Relaxed surfaces of CaAl12O19 (P63/mmc)

Miller indices refer to the conventional cell with roughly a = 5.6 Å, c = 22.1 Å. A slab's termination, or an adsorbate's site, needn't be the most stable one. Unless it was free, the lattice is the bulk crystal's, which may come from another functional.

A (0001) slab (48 Al, 4 Ca and 76 O atoms), relaxed in r2SCAN with the first 74 atoms held:
128
Lattice="5.5617 0 0 0 9.6332 0 0 0 35.555" pbc="T T F"
O 1.293 0.746 11.823
O 4.269 0.746 11.823
O 0 3.211 11.773
O 2.781 3.324 11.823
O 1.488 5.563 11.823
O 4.074 5.563 11.823
O 2.781 8.028 11.773
O 0 8.14 11.823
Al 2.781 1.606 12.348
Al 0 6.422 12.348
Al 0 0 12.965
Al 2.781 4.817 12.965
Al 0 3.211 13.581
Al 2.781 8.028 13.581
O 0 1.493 14.107
O 1.488 4.07 14.107
O 4.074 4.07 14.107
O 2.781 6.31 14.107
O 1.293 8.887 14.107
O 4.269 8.887 14.107
O 2.781 1.606 14.156
O 0 6.422 14.156
Al 1.404 0.81 15.354
Al 4.158 0.81 15.354
Al 2.781 3.196 15.354
Al 1.377 5.627 15.354
Al 4.185 5.627 15.354
Al 0 8.012 15.354
O 0 0 16.24
O 2.781 0.032 16.225
O 1.418 2.392 16.225
O 4.143 2.392 16.225
O 0 4.849 16.225
O 2.781 4.817 16.24
O 1.362 7.209 16.225
O 4.199 7.209 16.225
Al 0 3.211 17.136
Al 2.781 8.028 17.136
Al 0 0 18.419
Ca 2.781 1.606 18.419
O 0 1.749 18.419
O 1.266 3.942 18.419
O 4.296 3.942 18.419
Al 2.781 4.817 18.419
Ca 0 6.422 18.419
O 2.781 6.566 18.419
O 1.515 8.759 18.419
O 4.047 8.759 18.419
Al 0 3.211 19.703
Al 2.781 8.028 19.703
O 0 0 20.598
O 2.781 0.032 20.614
O 1.418 2.392 20.614
O 4.143 2.392 20.614
O 0 4.849 20.614
O 2.781 4.817 20.598
O 1.362 7.209 20.614
O 4.199 7.209 20.614
Al 1.404 0.81 21.485
Al 4.158 0.81 21.485
Al 2.781 3.196 21.485
Al 1.377 5.627 21.485
Al 4.185 5.627 21.485
Al 0 8.012 21.485
O 0 1.493 22.732
O 2.781 1.606 22.683
O 1.488 4.07 22.732
O 4.074 4.07 22.732
O 2.781 6.31 22.732
O 0 6.422 22.683
O 1.293 8.887 22.732
O 4.269 8.887 22.732
Al 0 3.211 23.257
Al 2.781 8.028 23.257
O 3.942 0.498 7.508
O 1.242 1.15 7.509
O 3.157 3.163 7.509
O 1.161 5.314 7.508
O 4.023 5.967 7.509
O 0.376 7.98 7.509
Ca 0.001 3.211 7.679
Ca 2.781 8.027 7.679
Al 2.78 4.815 7.836
Al -0.001 9.632 7.836
Al 2.78 1.604 8.467
Al 5.561 6.421 8.467
O 0 0 9.729
O 4.229 2.368 9.685
O 1.397 2.478 9.685
O 2.781 4.816 9.729
O 5.498 4.788 9.686
O 1.448 7.184 9.685
O 4.178 7.295 9.685
O 2.717 9.605 9.686
Al 0.057 1.639 10.562
Al 4.172 3.947 10.562
Al 1.332 4.046 10.562
Al 2.838 6.456 10.562
Al 1.391 8.764 10.562
Al 4.113 8.863 10.562
Al 0 0.002 23.873
Al 2.781 4.815 23.869
Al 0 6.425 24.428
Al 2.781 1.602 24.458
O 1.305 0.747 25.011
O 4.257 0.747 25.011
O 2.781 3.314 25.008
O 1.467 5.581 25.024
O 4.094 5.581 25.024
O 0 8.112 25.028
O 0 3.221 25.112
O 2.781 8.02 25.116
Al 0 1.607 26.309
Al 1.399 3.982 26.283
Al 4.162 3.982 26.284
Al 2.781 6.425 26.261
Al 1.405 8.859 26.283
Al 4.157 8.859 26.284
O 2.781 4.824 27.074
O 0 9.624 27.086
O 1.384 2.407 27.156
O 4.178 2.407 27.156
O 0 4.767 27.194
O 1.433 7.252 27.195
O 4.129 7.252 27.195
O 2.781 9.626 27.158
Al 0 6.423 27.545
Al 2.781 1.604 27.872

A (10-10) slab (72 Al, 6 Ca and 114 O atoms), relaxed in r2SCAN with the first 96 atoms held:
192
Lattice="5.5617 0 0 0 21.8186 0 0 0 31.0754" pbc="T T F"
O 2.781 1.142 12.214
O 2.781 9.767 12.214
O 0 1.191 12.327
Ca 0 5.455 12.327
O 0 9.718 12.327
Al 0 11.526 12.327
Al 2.781 13.298 12.342
Al 0 15.08 12.327
Al 0 17.648 12.327
Al 2.781 19.43 12.342
Al 0 21.202 12.327
O 2.781 5.455 12.47
O 1.362 3.26 13.113
O 4.199 3.26 13.113
O 1.362 7.649 13.113
O 4.199 7.649 13.113
O 1.418 14.169 13.146
O 4.143 14.169 13.146
O 1.418 18.559 13.146
O 4.143 18.559 13.146
O 0 16.364 13.788
Al 2.781 0.617 13.932
Al 0 2.389 13.917
Al 2.781 4.171 13.932
Al 2.781 6.738 13.932
Al 0 8.52 13.917
Al 2.781 10.293 13.932
O 2.781 12.101 13.932
Ca 2.781 16.364 13.932
O 2.781 20.627 13.932
O 0 12.051 14.045
O 0 20.677 14.045
O 1.515 5.455 14.663
O 4.047 5.455 14.663
Al 1.404 13.298 14.727
Al 4.158 13.298 14.727
Al 1.404 19.43 14.727
Al 4.158 19.43 14.727
O 1.293 1.142 14.791
O 4.269 1.142 14.791
O 1.293 9.767 14.791
O 4.269 9.767 14.791
Al 0 0 15.538
O 0 3.276 15.538
Al 0 5.455 15.538
O 0 7.634 15.538
Al 0 10.909 15.538
O 0 14.185 15.538
O 2.781 14.169 15.505
Al 0 16.364 15.538
O 0 18.543 15.538
O 2.781 18.559 15.505
O 2.781 3.26 15.57
O 2.781 7.649 15.57
Al 1.404 2.389 16.348
Al 4.158 2.389 16.348
Al 1.404 8.52 16.348
Al 4.158 8.52 16.348
O 1.293 12.051 16.284
O 4.269 12.051 16.284
O 1.293 20.677 16.284
O 4.269 20.677 16.284
O 1.515 16.364 16.412
O 4.047 16.364 16.412
O 0 1.142 17.031
O 0 9.767 17.031
O 2.781 1.191 17.143
Ca 2.781 5.455 17.143
O 2.781 9.718 17.143
Al 2.781 11.526 17.143
Al 2.781 15.08 17.143
Al 2.781 17.648 17.143
Al 2.781 21.202 17.143
Al 0 13.298 17.159
Al 0 19.43 17.159
O 0 5.455 17.287
O 1.418 3.26 17.93
O 4.143 3.26 17.93
O 1.418 7.649 17.93
O 4.143 7.649 17.93
O 1.362 14.169 17.962
O 4.199 14.169 17.962
O 1.362 18.559 17.962
O 4.199 18.559 17.962
O 2.781 16.364 18.605
Al 0 0.617 18.749
Al 2.781 2.389 18.733
Al 0 4.171 18.749
Al 0 6.738 18.749
Al 2.781 8.52 18.733
Al 0 10.293 18.749
O 0 12.101 18.749
Ca 0 16.364 18.749
O 0 20.627 18.749
O 2.781 12.051 18.861
O 2.781 20.677 18.861
O 0 5.455 7.61
Ca 2.781 5.455 7.732
O 1.289 2.975 8.341
O 4.273 2.975 8.341
O 1.289 7.934 8.341
O 4.273 7.934 8.341
Al 0 4.231 8.916
Al 0 6.678 8.916
O 0 12.595 8.898
O 0 20.133 8.898
Al 0 1.812 9.186
Al 2.781 2.388 9.163
Al 2.781 8.522 9.163
Al 0 9.098 9.186
O 2.781 12.286 9.313
O 2.781 20.441 9.313
O 1.316 5.455 9.747
O 4.246 5.455 9.747
Al 1.306 13.247 9.878
Al 4.256 13.247 9.878
Al 1.306 19.481 9.878
Al 4.256 19.481 9.878
O 1.52 1.142 9.962
O 4.042 1.142 9.962
O 1.52 9.768 9.962
O 4.042 9.768 9.962
O 2.781 14.423 10.516
O 2.781 18.305 10.516
O 0 3.119 10.632
O 0 7.79 10.632
Al 2.781 11.028 10.579
Al 2.781 21.7 10.579
O 2.781 3.32 10.745
Al 2.781 5.455 10.744
O 2.781 7.589 10.745
O 0 14.192 10.739
O 0 18.536 10.739
Al 2.781 16.364 10.923
O 1.494 12.067 11.499
O 4.068 12.067 11.499
O 1.494 20.661 11.499
O 4.068 20.661 11.499
Al 1.416 2.314 11.574
Al 4.146 2.314 11.574
Al 1.416 8.596 11.574
Al 4.146 8.596 11.574
O 1.295 16.364 11.755
O 4.266 16.364 11.755
O 1.295 5.455 19.32
O 4.266 5.455 19.32
Al 1.416 13.223 19.501
Al 4.146 13.223 19.501
Al 1.416 19.505 19.501
Al 4.146 19.505 19.501
O 1.494 1.158 19.577
O 4.068 1.158 19.577
O 1.494 9.751 19.577
O 4.068 9.751 19.577
Al 2.781 5.455 20.152
O 0 3.282 20.336
O 0 7.627 20.336
O 2.781 14.229 20.331
Al 2.781 16.364 20.331
O 2.781 18.498 20.331
O 0 14.029 20.443
O 0 18.699 20.443
Al 2.781 0.119 20.496
Al 2.781 10.791 20.496
O 2.781 3.513 20.559
O 2.781 7.396 20.559
O 1.52 12.051 21.113
O 4.042 12.051 21.113
O 1.52 20.677 21.113
O 4.042 20.677 21.113
Al 1.306 2.338 21.197
Al 4.256 2.338 21.197
Al 1.306 8.572 21.197
Al 4.256 8.572 21.197
O 1.316 16.364 21.328
O 4.246 16.364 21.328
O 2.781 1.377 21.762
O 2.781 9.532 21.762
Al 0 12.721 21.889
Al 2.781 13.297 21.912
Al 2.781 19.431 21.912
Al 0 20.007 21.889
O 0 1.685 22.178
O 0 9.224 22.178
Al 0 15.141 22.16
Al 0 17.587 22.16
O 1.289 13.884 22.735
O 4.273 13.884 22.735
O 1.289 18.844 22.735
O 4.273 18.844 22.735
Ca 2.781 16.364 23.343
O 0 16.364 23.465

A (10-11) slab (72 Al, 6 Ca and 114 O atoms), relaxed in r2SCAN with the first 95 atoms held:
192
Lattice="5.5617 0 0 2.7809 22.3439 0 0 0 30.4389" pbc="T T F"
Al 2.781 9.615 11.821
Al 1.377 7.107 12.098
Al 4.185 7.107 12.098
Ca 5.562 3.942 12.213
O 5.562 19.45 12.348
O 2.781 3.911 12.354
O 1.362 1.629 12.508
O 4.199 1.629 12.508
O 2.781 12.813 12.528
O 5.562 12.805 12.493
O 2.781 19.474 12.469
Al 5.562 21.216 12.738
O 1.488 10.569 12.796
O 4.074 10.569 12.796
Al 4.185 18.109 12.867
Al 6.939 18.109 12.867
O 2.781 8.178 13.033
Al 2.781 14.941 12.997
Al 5.562 0.606 13.105
O 5.562 8.105 13.132
O 5.562 17.091 13.439
Al 2.781 2.343 13.504
O 1.362 5.916 13.455
O 4.199 5.916 13.455
Al 5.562 9.871 13.522
O 2.781 17.069 13.467
O 4.074 21.543 13.69
O 7.05 21.543 13.69
Al 2.781 11.598 13.919
O 4.296 14.752 13.851
O 6.828 14.752 13.851
Al 2.781 4.849 14.058
Al 2.781 20.267 14.173
Al 5.562 13.341 14.288
Al 5.562 6.593 14.427
O 1.515 3.438 14.495
O 4.047 3.438 14.495
O 4.074 18.991 14.656
O 7.05 18.991 14.656
Al 2.781 8.32 14.824
Al 5.562 15.848 14.842
O 2.781 1.1 14.907
O 5.562 1.122 14.879
O 4.143 12.275 14.892
O 6.98 12.275 14.892
O 2.781 10.086 15.214
Al 2.781 17.585 15.241
Al 5.562 3.25 15.349
O 5.562 10.013 15.313
Al 1.404 0.081 15.479
Al 4.158 0.081 15.479
O 1.293 7.622 15.55
O 4.269 7.622 15.55
Al 5.562 19.319 15.608
O 5.562 5.378 15.819
O 4.143 16.561 15.838
O 6.98 16.561 15.838
O 2.781 5.386 15.854
O 2.781 21.061 15.877
O 5.562 14.28 15.992
O 5.562 21.085 15.998
Ca 2.781 14.249 16.133
Al 1.404 11.084 16.248
Al 4.158 11.084 16.248
Al 5.562 8.576 16.525
Al 1.404 6.069 16.801
Al 4.158 6.069 16.801
Ca 2.781 2.904 16.917
O 5.562 2.873 17.057
O 2.781 18.412 17.052
O 1.418 0.591 17.212
O 4.143 0.591 17.212
O 2.781 11.767 17.196
O 5.562 11.775 17.231
O 5.562 18.436 17.172
Al 2.781 20.177 17.442
O 1.293 9.53 17.5
O 4.269 9.53 17.5
Al 4.158 17.071 17.57
Al 6.966 17.071 17.57
O 5.562 7.139 17.736
Al 5.562 13.903 17.701
O 2.781 7.067 17.836
Al 5.562 21.911 17.809
O 2.781 16.053 18.142
Al 5.562 1.304 18.208
O 1.418 4.877 18.158
O 4.143 4.877 18.158
Al 2.781 8.832 18.226
O 5.562 16.03 18.17
O 4.269 20.505 18.394
O 6.855 20.505 18.394
Al 5.562 10.559 18.623
O 4.047 13.714 18.555
O 7.077 13.714 18.555
O 2.781 20.258 7.402
O 5.562 5.015 7.57
O 1.269 2.366 7.755
O 4.293 2.366 7.755
Ca 2.781 5.298 7.792
O 5.562 20.369 7.806
Al 4.071 19.384 8.183
Al 7.052 19.384 8.183
Al 5.562 1.085 8.362
Al 2.781 1.694 8.443
Al 5.562 3.509 8.526
O 5.562 18.117 8.65
O 2.781 18.174 8.718
O 1.309 7.217 8.816
O 4.253 7.217 8.816
Al 5.562 16.386 8.858
O 1.519 0.277 8.992
O 4.042 0.277 8.992
O 4.03 15.726 9.136
O 7.093 15.726 9.136
Al 5.562 5.851 9.152
Al 5.562 12.565 9.33
Al 5.562 21.326 9.345
O 1.325 4.503 9.643
O 4.237 4.503 9.643
Al 2.781 7.629 9.803
Al 2.781 14.429 9.798
Al 5.562 8.183 9.911
O 4.269 20.065 9.986
O 6.854 20.065 9.986
O 5.562 2.053 10.058
O 4.16 13.325 10.076
O 6.964 13.325 10.076
Al 2.781 16.963 10.095
O 2.781 2.233 10.202
O 5.562 11.217 10.456
Al 2.781 4.228 10.64
Al 5.562 18.744 10.572
O 2.781 11.032 10.714
Al 1.407 1.074 10.805
Al 4.155 1.074 10.805
O 1.509 8.585 10.839
O 4.053 8.585 10.839
Al 2.781 20.386 10.922
O 5.562 6.523 11.008
O 2.781 6.33 11.098
O 4.218 17.631 11.078
O 6.905 17.631 11.078
O 5.562 22.114 11.167
O 2.781 15.382 11.318
O 2.781 22.149 11.293
Al 4.155 11.984 11.489
Al 6.968 11.984 11.489
Ca 5.562 15.061 11.767
Al 5.562 3.782 18.792
O 1.294 2.439 19.044
O 4.267 2.439 19.044
Al 5.562 19.247 19.034
Al 2.781 5.588 19.109
Al 2.781 12.217 19.066
O 4.271 17.928 19.359
O 6.852 17.928 19.359
O 5.562 0.084 19.542
Al 5.562 7.296 19.516
O 4.194 11.175 19.583
O 6.929 11.175 19.583
Al 2.781 14.616 19.67
O 2.781 0.277 19.816
Al 2.781 2.199 19.85
O 5.562 9.006 19.885
Al 5.562 16.48 19.916
O 2.781 8.859 20.013
Al 2.781 17.064 20.021
O 1.477 6.483 20.202
O 4.085 6.483 20.202
Al 4.085 21.299 20.201
Al 7.039 21.299 20.201
O 4.034 15.804 20.532
O 7.089 15.804 20.532
O 5.562 20.259 20.537
O 2.781 4.023 20.672
O 5.562 4.232 20.656
O 2.781 13.162 20.662
Ca 5.562 12.756 20.876
Al 1.386 10 21.083
Al 4.175 10 21.083
O 2.781 20.535 21.078
Al 2.781 7.514 21.352
Al 1.367 5.085 21.455
Al 4.195 5.085 21.455
O 5.562 10.788 21.835
O 2.781 10.693 21.915
O 1.42 8.362 22.176
O 4.142 8.362 22.176
O 2.781 5.865 22.298
O 5.562 5.831 22.526
Al 5.562 7.571 22.622

A (10-13) slab (72 Al, 6 Ca and 114 O atoms), relaxed in r2SCAN with the first 70 atoms held:
192
Lattice="5.5617 0 0 2.7809 26.1696 0 0 0 27.8661" pbc="T T F"
O 1.293 9.635 11.769
O 4.269 9.635 11.769
Al 2.781 5.339 11.861
O 5.562 14.609 12.069
Al 2.781 8.723 12.195
Ca 2.781 14.53 12.189
O 2.781 11.831 12.289
O 5.562 11.826 12.325
O 4.143 24.907 12.302
O 6.98 24.907 12.302
O 4.074 19.486 12.516
O 7.05 19.486 12.516
Al 2.781 20.851 12.524
O 4.074 22.215 12.532
O 7.05 22.215 12.532
Al 2.781 23.737 12.491
Al 2.781 17.964 12.556
O 2.781 3.705 12.723
O 4.143 16.794 12.745
O 6.98 16.794 12.745
O 5.562 3.7 12.759
Ca 5.562 1.002 12.858
Al 5.562 6.808 12.853
O 2.781 0.922 12.978
Al 5.562 10.192 13.186
O 1.488 5.896 13.279
O 4.074 5.896 13.279
Al 5.562 13.643 13.528
Al 5.562 19.45 13.522
Al 5.562 25.215 13.488
Al 1.377 3.997 13.888
Al 4.185 3.997 13.888
O 2.781 8.212 13.918
O 5.562 8.316 13.851
Al 2.781 11.687 14.158
O 1.362 10.475 14.337
O 4.199 10.475 14.337
O 1.515 13.16 14.257
O 4.047 13.16 14.257
O 2.781 23.581 14.332
O 2.781 20.978 14.399
O 5.562 23.551 14.351
Al 2.781 6.436 14.532
Al 4.158 16.647 14.545
Al 6.966 16.647 14.545
O 2.781 18.084 14.543
O 5.562 20.957 14.52
Al 4.185 22.395 14.519
Al 6.939 22.395 14.519
O 1.362 2.397 14.726
O 4.199 2.397 14.726
O 2.781 15.491 14.713
O 5.562 15.46 14.731
O 5.562 18.063 14.664
O 4.296 25.881 14.806
O 6.828 25.881 14.806
Al 2.781 1.185 14.906
O 2.781 4.66 15.146
O 5.562 4.556 15.212
Al 1.377 8.875 15.175
Al 4.185 8.875 15.175
Al 2.781 19.592 15.542
Al 2.781 25.398 15.536
Al 2.781 13.827 15.575
O 1.488 6.976 15.785
O 4.074 6.976 15.785
Al 5.562 2.68 15.877
O 2.781 11.95 16.085
Al 5.562 6.064 16.211
Ca 5.562 11.87 16.205
O 1.259 1.028 8.168
O 4.303 1.028 8.168
Al 2.781 25.84 8.238
O 4.323 22.068 8.436
O 6.801 22.068 8.436
O 4.297 24.745 8.374
O 6.826 24.745 8.374
Al 2.781 0.178 8.504
Al 5.562 23.394 8.522
Al 5.562 20.636 8.562
O 5.562 6.233 8.725
O 4.258 19.449 8.703
O 6.865 19.449 8.703
O 2.781 6.194 8.762
Ca 2.781 4.026 8.946
O 5.562 3.525 9.046
Al 2.781 9.305 9.165
O 1.32 8.517 9.261
O 4.242 8.517 9.261
Al 2.781 12.725 9.255
Al 2.781 22.013 9.321
Al 5.562 1.82 9.436
O 2.781 11.004 9.708
Al 1.384 6.634 9.752
Al 4.178 6.634 9.752
Al 2.781 16.566 9.893
O 5.562 10.854 10.019
O 2.781 26.025 10.118
O 4.179 13.153 10.175
O 6.944 13.153 10.175
O 4.26 15.741 10.177
O 6.864 15.741 10.177
Al 5.562 14.315 10.312
O 5.562 26.078 10.274
Al 5.562 9.05 10.393
Al 4.222 19.358 10.444
Al 6.901 19.358 10.444
O 5.562 23.566 10.396
O 2.781 23.531 10.494
Al 4.188 24.923 10.48
Al 6.936 24.923 10.48
O 2.781 20.693 10.639
O 5.562 20.728 10.597
O 1.433 5.015 10.736
O 4.129 5.015 10.736
O 2.781 18.107 10.7
O 1.255 2.232 10.845
O 4.307 2.232 10.845
O 5.562 18.164 10.813
Al 5.562 3.88 10.854
O 5.562 7.32 11.137
Al 1.337 11.417 11.146
Al 4.225 11.417 11.146
O 2.781 7.216 11.213
Al 5.562 22.213 11.527
Al 2.781 2.062 11.644
Al 5.562 16.564 11.58
O 2.781 9.098 16.296
O 5.562 9.207 16.326
Al 5.562 20.998 16.407
O 4.214 22.22 16.374
O 6.909 22.22 16.374
O 4.277 19.59 16.51
O 6.846 19.59 16.51
Al 5.562 15.25 16.647
O 4.233 16.841 16.551
O 6.89 16.841 16.551
Al 5.562 18.079 16.606
Ca 5.562 24.781 16.607
O 5.562 0.942 16.703
O 4.197 14.077 16.768
O 6.927 14.077 16.768
O 2.781 0.934 16.881
Al 2.781 4.245 16.873
O 2.781 24.39 16.964
Al 2.781 7.535 17.209
O 1.341 3.21 17.263
O 4.221 3.21 17.263
Al 2.781 22.493 17.542
Al 2.781 11.479 17.737
Al 2.781 16.734 17.68
Al 1.339 1.43 17.948
Al 4.223 1.43 17.948
O 5.562 5.544 17.918
O 2.781 5.711 17.865
O 1.258 10.789 18.149
O 4.303 10.789 18.149
Al 5.562 9.053 18.198
O 1.419 7.906 18.388
O 4.143 7.906 18.388
O 5.562 18.515 18.435
Al 4.108 19.569 18.366
Al 7.015 19.569 18.366
O 5.562 15.328 18.484
O 2.781 18.349 18.51
O 2.781 20.817 18.462
O 5.562 20.913 18.451
Al 4.159 14.136 18.616
Al 6.965 14.136 18.616
Al 5.562 3.833 18.656
Al 2.781 24.76 18.724
O 2.781 12.945 18.844
O 2.781 15.405 18.79
Al 5.562 22.592 18.911
O 4.025 23.292 18.872
O 7.099 23.292 18.872
O 4.162 25.888 18.889
O 6.961 25.888 18.889
O 5.562 2.027 19.012
Al 5.562 11.289 19.299
O 5.562 13.052 19.316
O 2.781 1.842 19.371
Al 1.374 6.256 19.359
Al 4.188 6.256 19.359
O 1.332 4.347 19.779
O 4.229 4.347 19.779
Al 2.781 0.102 19.869
Al 2.781 3.537 19.898
Ca 2.781 8.856 20.049
O 5.562 9.743 20.076
O 2.781 6.692 20.33
O 5.562 6.655 20.357
